Computed properties of As2PTe3 (Cm)

This crystal was modelled from AsTe (P-3m1; itself a constructed crystal) by replacing 33.3% of the As by P in an ordered pattern.

The geometry is from r2SCAN+D3(BJ) (500 eV cutoff) under symmetry constraints. Values from rVV10 follow a separate relaxation.

Computing times, on virtual CPUs of a shared Intel Xeon server
Method | k-points | One run
r2SCAN+D3(BJ) | 8×8×8 | 10 min on 16 CPUs
rVV10 | 8×8×8 | 5.4 min on 16 CPUs
HSE06+D3(BJ) | 4×4×4 | 3.5 min on 16 CPUs
HSE12s | 4×4×4 | 5.7 min on 16 CPUs
One run is the wall time to compute the 24-atom cell from scratch, at fixed geometry with those k-points, plus any analysis of its bands, orbitals and charges, which differs between methods.

The formation energy's elemental references include orthorhombic P. The k-mesh alone changes the proportions of a cell here by 1.0%, so axial ratios and single lattice constants are uncertain by about that much.

The crystal is monoclinic (Cm). Its primitive cell in POSCAR format:
As2PTe3
1.0
-3.9538 0 0
0 6.8471 -0.0768
1.9769 -3.1778 -23.1173
P As Te
4 8 12
Direct
0.939 0.9425 0.8781
0.5631 0.5587 0.1262
0.6434 0.2897 0.2868
0.261 0.9249 0.522
0.4265 0.4105 0.8531
0.0735 0.09 0.1469
0.856 0.2039 0.712
0.3422 0.68 0.6843
0.1559 0.8179 0.3118
0.7365 0.0651 0.4731
0.2382 0.5827 0.4765
0.7647 0.4311 0.5295
0.8112 0.829 0.6224
0.316 0.3139 0.6319
0.6866 0.6658 0.3732
0.1816 0.1878 0.3631
0.9653 0.2885 0.9307
0.468 0.798 0.9361
0.0336 0.702 0.0672
0.5353 0.2157 0.0706
0.6109 0.9474 0.2218
0.1081 0.443 0.2163
0.3934 0.0516 0.7869
0.8899 0.5602 0.7797

Formation energy (eV/atom): r2SCAN+D3(BJ) gives 0.104, rVV10 gives 0.087
Volume per atom (Å³): r2SCAN+D3(BJ) gives 26.12, rVV10 gives 27.85

It has no band gap in r2SCAN+D3(BJ).

In r2SCAN+D3(BJ) it is unstable against its elements.